Relaxed point defects in Fe7Ni5 (Cmmm)

Each is one defect in a periodic cell, named by the atoms that it adds and removes. Nearby atoms may have rearranged, and its site needn't be the most stable one. Unless it was free, the lattice is the bulk crystal's, which may come from another functional.

One Fe vacancy (Fe48Ni35, net moment 162.9 μB), relaxed in r2SCAN:
83
Lattice="-2.6847 -7.7298 6.6047 10.7388 0 -3.3024 -21.4777 15.4595 6.6047" pbc="T T T"
Fe 9.372 -1.312 -1.641
Fe 6.749 1.294 -1.639
Ni 8.048 -2.566 0.022
Ni 2.675 -0.007 0.002
Fe 5.368 -0.017 0
Ni 2.73 2.545 -0.005
Ni 0 5.234 0
Fe -1.313 1.349 1.57
Fe 1.315 1.349 1.564
Ni -1.269 3.824 1.568
Fe -4.048 6.428 1.646
Fe -1.322 6.434 1.645
Fe -4.059 9.05 1.63
Ni 4.014 -3.867 1.657
Ni 6.779 -3.905 1.742
Fe 1.352 -1.314 1.669
Fe 3.999 -1.317 1.656
Ni -4.039 3.86 1.655
Ni 5.324 -5.185 3.307
Fe 2.686 -5.085 3.307
Ni 2.675 -2.545 3.31
Ni -2.675 -0.007 3.292
Fe 0 0.021 3.295
Ni -2.649 2.541 3.28
Fe -5.371 2.645 3.297
Fe -2.642 5.045 3.25
Fe -8.056 5.067 3.296
Ni -5.36 5.184 3.295
Fe -8.051 7.742 3.312
Ni -5.352 7.732 3.311
Ni -10.739 7.751 3.302
Ni -10.739 10.287 3.302
Fe -8.061 10.392 3.318
Fe -10.739 12.796 3.302
Fe -10.739 15.417 3.302
Fe -0.043 -2.685 3.354
Fe 1.305 -6.436 4.941
Ni 1.355 -3.87 4.95
Fe -3.994 1.32 4.935
Ni -9.463 3.825 4.862
Ni -6.699 3.863 4.948
Ni -4.002 3.866 4.926
Fe -9.424 6.429 4.947
Fe -6.683 6.412 4.949
Ni -14.789 11.601 4.924
Fe -14.746 14.123 4.943
Ni -1.416 -3.906 5.036
Fe -3.999 -1.3 4.96
Fe -1.363 -1.296 4.959
Fe -6.753 1.306 4.962
Fe -12.06 9.049 4.953
Fe -9.43 9.049 4.972
Ni -12.082 11.599 4.952
Fe -5.368 -2.662 6.611
Ni -8.072 0.003 6.596
Fe -5.373 0.012 6.595
Ni -8.09 2.548 6.585
Fe -10.725 2.678 6.619
Fe -5.363 2.663 6.589
Fe -8.096 5.039 6.551
Ni -10.732 5.163 6.583
Ni -10.748 7.722 6.615
Fe -13.423 7.751 6.612
Ni -16.073 10.277 6.625
Fe -13.437 10.408 6.59
Ni -18.802 12.911 6.615
Fe -16.067 12.768 6.659
Fe -14.775 6.416 8.238
Fe -12.057 6.417 8.245
Fe -17.41 9.036 8.248
Fe -9.376 -1.302 8.261
Fe -12.102 1.32 8.256
Fe -9.365 1.32 8.277
Ni -12.081 3.869 8.257
Ni -9.373 3.871 8.285
Fe -14.738 9.079 8.344
Ni -20.161 11.596 8.284
Ni -16.099 5.181 9.897
Fe -18.791 7.712 9.907
Ni -16.098 7.722 9.905
Ni -21.513 10.271 9.929
Fe -20.156 6.394 11.568
Fe -22.849 9.078 11.64
